Relaxed structures: Pm-3m YMg(100) on P-4m2 AlInAs2(001) [zincblende (100)]

5 cells of YMg(100) on 4 of AlInAs2(001), with [02-1] along [010]; the film is strained by −2.6% and −2.6% in the plane and +3.5% along its normal. The learned potential PET-MAD placed the film on the substrate, for up to three pairs of terminations. DFT then relaxed up to 6 Å on each side of the interface, with the rest of the substrate held and the rest of the film rigid, and the same atoms of each slab alone.

The interface (16 Al, 32 As, 16 In, 20 Mg and 20 Y atoms), relaxed in r2SCAN+rVV10:
104
Lattice="0 8.2796 0 -8.2796 0 0 0 0 50.4" pbc="T T F"
In -0.003 0.006 6.701
In -4.143 4.146 6.701
As -4.138 1.679 6.9
As 0 2.473 6.9
As -8.277 5.818 6.9
As -4.14 6.612 6.9
Al -6.209 2.067 8.327
Al -2.072 2.068 8.329
Al -6.212 6.207 8.329
Al -2.069 6.206 8.327
As -6.192 4.136 9.701
As -2.086 4.137 9.703
As -6.225 8.277 9.703
As -2.053 8.275 9.701
In -4.14 0 11.299
In 0 0 11.299
In -4.14 4.14 11.299
In 0 4.14 11.299
As -4.14 2.07 12.9
As 0 2.07 12.9
As -4.14 6.21 12.9
As 0 6.21 12.9
Al -6.21 2.07 14.248
Al -2.07 2.07 14.248
Al -6.21 6.21 14.248
Al -2.07 6.21 14.248
As -6.21 0 15.596
As -2.07 0 15.596
As -6.21 4.14 15.596
As -2.07 4.14 15.596
In -4.14 0 17.197
In 0 0 17.197
In -4.14 4.14 17.197
In 0 4.14 17.197
As -4.14 2.07 18.798
As 0 2.07 18.798
As -4.14 6.21 18.798
As 0 6.21 18.798
Al -6.21 2.07 20.146
Al -2.07 2.07 20.146
Al -6.21 6.21 20.146
Al -2.07 6.21 20.146
As -6.21 0 21.494
As -2.07 0 21.494
As -6.21 4.14 21.494
As -2.07 4.14 21.494
In -4.14 0 23.096
In 0 0 23.096
In -4.14 4.14 23.096
In 0 4.14 23.096
As -4.052 6.184 24.622
As -4.194 2.104 24.663
As -0.023 6.205 24.724
As -0.12 2.068 24.808
Al -6.127 6.033 25.903
Al -6.24 2.087 26.04
Al -2.26 2.255 26.209
Al -2.092 6.283 26.166
As -5.744 8.139 27.223
As -6.109 4.077 27.551
As -2.261 4.359 27.612
In -2.86 0.104 27.73
In -7.95 7.059 28.182
Y -4.465 5.908 28.996
As -0.531 1.478 29.224
Y -8.238 4.212 29.434
Y -3.083 2.571 29.571
Y -6.221 0.908 29.882
Y -1.506 7.424 30.441
Mg -6.963 6.552 31.688
Mg -5.566 3.506 31.803
Mg -0.649 1.855 31.879
Mg -2.415 4.826 31.906
Mg -4.027 8.278 31.953
Y -8.089 4.245 33.848
Y -6.488 0.871 33.857
Y -3.134 2.419 33.895
Y -1.413 7.501 33.925
Y -4.73 5.859 33.959
Mg -3.945 0.037 35.845
Mg -0.633 1.693 35.845
Mg -5.6 3.349 35.845
Mg -2.289 5.004 35.845
Mg -7.256 6.66 35.845
Y -6.428 0.865 37.814
Y -3.116 2.521 37.814
Y -8.084 4.176 37.814
Y -4.772 5.832 37.814
Y -1.461 7.488 37.814
Mg -3.942 0.036 39.76
Mg -0.63 1.692 39.76
Mg -5.598 3.348 39.76
Mg -2.286 5.004 39.76
Mg -7.254 6.66 39.76
Y -6.428 0.863 41.735
Y -3.116 2.519 41.735
Y -8.084 4.175 41.735
Y -4.772 5.83 41.735
Y -1.46 7.486 41.735
Mg -3.942 0.035 43.748
Mg -0.63 1.691 43.748
Mg -5.598 3.347 43.748
Mg -2.286 5.003 43.748
Mg -7.253 6.659 43.748

The strained slab of Pm-3m YMg(100) alone (20 Mg and 20 Y atoms), relaxed in r2SCAN+rVV10:
40
Lattice="0 8.2796 0 -8.2796 0 0 0 0 26.88" pbc="T T F"
Y -6.563 0.826 6.678
Y -3.251 2.482 6.679
Y -8.219 4.138 6.679
Y -4.907 5.793 6.679
Y -1.595 7.449 6.679
Mg -0.767 1.654 8.518
Mg -5.735 3.309 8.518
Mg -2.423 4.965 8.518
Mg -7.391 6.622 8.518
Mg -4.08 8.278 8.518
Y -6.563 0.826 10.422
Y -3.251 2.482 10.422
Y -8.219 4.138 10.422
Y -4.907 5.793 10.422
Y -1.595 7.45 10.422
Mg -0.767 1.654 12.399
Mg -5.735 3.31 12.399
Mg -2.423 4.966 12.399
Mg -7.391 6.622 12.399
Mg -4.079 8.278 12.399
Y -6.563 0.826 14.368
Y -3.251 2.482 14.368
Y -8.219 4.138 14.368
Y -4.907 5.794 14.368
Y -1.595 7.45 14.368
Mg -0.765 1.653 16.315
Mg -5.732 3.309 16.315
Mg -2.421 4.965 16.315
Mg -7.388 6.621 16.315
Mg -4.077 8.277 16.315
Y -6.562 0.824 18.29
Y -3.251 2.48 18.29
Y -8.218 4.136 18.29
Y -4.907 5.792 18.29
Y -1.595 7.448 18.29
Mg -0.764 1.652 20.303
Mg -5.732 3.308 20.303
Mg -2.421 4.964 20.303
Mg -7.388 6.62 20.303
Mg -4.076 8.276 20.303

The interface (16 Al, 32 As, 16 In, 20 Mg and 20 Y atoms), relaxed in r2SCAN+rVV10:
104
Lattice="0 8.2796 0 -8.2796 0 0 0 0 50.4" pbc="T T F"
In -0.003 0.006 6.849
In -4.143 4.146 6.849
As -4.138 1.679 7.049
As 0 2.473 7.048
As -8.277 5.818 7.049
As -4.14 6.612 7.048
Al -6.209 2.067 8.476
Al -2.072 2.068 8.478
Al -6.212 6.207 8.478
Al -2.069 6.206 8.476
As -6.192 4.136 9.85
As -2.053 8.275 9.85
As -2.086 4.137 9.851
As -6.225 8.277 9.851
In -4.14 0 11.448
In 0 0 11.448
In -4.14 4.14 11.448
In 0 4.14 11.448
As -4.14 2.07 13.048
As 0 2.07 13.048
As -4.14 6.21 13.048
As 0 6.21 13.048
Al -6.21 2.07 14.397
Al -2.07 2.07 14.397
Al -6.21 6.21 14.397
Al -2.07 6.21 14.397
As -6.21 0 15.745
As -2.07 0 15.745
As -6.21 4.14 15.745
As -2.07 4.14 15.745
In -4.14 0 17.346
In 0 0 17.346
In -4.14 4.14 17.346
In 0 4.14 17.346
As -4.14 2.07 18.947
As 0 2.07 18.947
As -4.14 6.21 18.947
As 0 6.21 18.947
Al -6.21 2.07 20.295
Al -2.07 2.07 20.295
Al -6.21 6.21 20.295
Al -2.07 6.21 20.295
As -6.21 0 21.643
As -2.07 0 21.643
As -6.21 4.14 21.643
As -2.07 4.14 21.643
In -4.14 0 23.244
In 0 0 23.244
In -4.14 4.14 23.244
In 0 4.14 23.244
As -8.247 2.098 24.829
As -4.167 6.192 24.814
As -0.05 6.181 24.846
As -4.065 2.092 24.871
Al -6.219 6.084 26.142
Al -6.176 2.138 26.153
Al -2.149 6.132 26.2
Al -1.977 2.194 26.259
As -1.988 0.001 27.397
As -6.334 8.254 27.405
As -6.135 4.117 27.719
As -2.11 4.204 27.793
Mg -0.021 6.915 28.544
In -4.184 0.143 28.93
Mg -3.977 3.174 29.428
In -0.012 4.107 29.564
Mg -5.474 5.961 29.658
Mg -6.95 1.337 29.8
Mg -1.667 0.385 30.027
Y -2.723 5.618 31.526
Y -4.319 0.699 31.948
Y -7.728 7.146 31.961
Y -6.063 3.883 32.056
Y -0.905 2.375 32.156
Mg -5.116 6.425 33.846
Mg -1.883 8.027 33.847
Mg -6.794 1.374 33.938
Mg -3.495 3.192 33.893
Mg -0.296 4.839 33.949
Y -4.348 0.632 35.815
Y -1.036 2.288 35.815
Y -6.004 3.944 35.815
Y -2.692 5.6 35.815
Y -7.66 7.256 35.815
Mg -6.832 1.46 37.784
Mg -3.52 3.116 37.784
Mg -0.208 4.772 37.784
Mg -5.176 6.428 37.784
Mg -1.864 8.084 37.784
Y -4.35 0.632 39.738
Y -1.038 2.288 39.738
Y -6.006 3.944 39.738
Y -2.694 5.6 39.738
Y -7.662 7.256 39.738
Mg -6.83 1.462 41.701
Mg -3.518 3.117 41.701
Mg -0.206 4.773 41.701
Mg -5.174 6.429 41.701
Mg -1.862 8.085 41.701
Y -4.347 0.631 43.604
Y -1.035 2.287 43.604
Y -6.003 3.943 43.604
Y -2.691 5.599 43.604
Y -7.659 7.254 43.604

The strained slab of Pm-3m YMg(100) alone (20 Mg and 20 Y atoms), relaxed in r2SCAN+rVV10:
40
Lattice="0 8.2796 0 -8.2796 0 0 0 0 26.88" pbc="T T F"
Mg -6.806 1.464 6.524
Mg -3.494 3.12 6.524
Mg -0.182 4.776 6.524
Mg -5.15 6.432 6.524
Mg -1.838 8.088 6.524
Y -4.322 0.636 8.597
Y -1.01 2.292 8.597
Y -5.978 3.948 8.597
Y -2.666 5.604 8.597
Y -7.634 7.26 8.597
Mg -6.806 1.464 10.568
Mg -3.495 3.12 10.568
Mg -0.183 4.776 10.568
Mg -5.151 6.432 10.568
Mg -1.839 8.088 10.568
Y -4.323 0.637 12.513
Y -1.011 2.293 12.513
Y -5.979 3.949 12.513
Y -2.667 5.605 12.513
Y -7.635 7.261 12.513
Mg -6.807 1.465 14.482
Mg -3.495 3.121 14.482
Mg -0.183 4.777 14.482
Mg -5.151 6.433 14.482
Mg -1.839 8.088 14.482
Y -4.325 0.637 16.436
Y -1.014 2.293 16.436
Y -5.981 3.949 16.436
Y -2.67 5.605 16.436
Y -7.637 7.261 16.436
Mg -6.805 1.466 18.399
Mg -3.494 3.122 18.399
Mg -0.182 4.778 18.399
Mg -5.149 6.434 18.399
Mg -1.838 8.09 18.399
Y -4.322 0.636 20.302
Y -1.01 2.292 20.302
Y -5.978 3.947 20.302
Y -2.666 5.603 20.302
Y -7.634 7.259 20.302
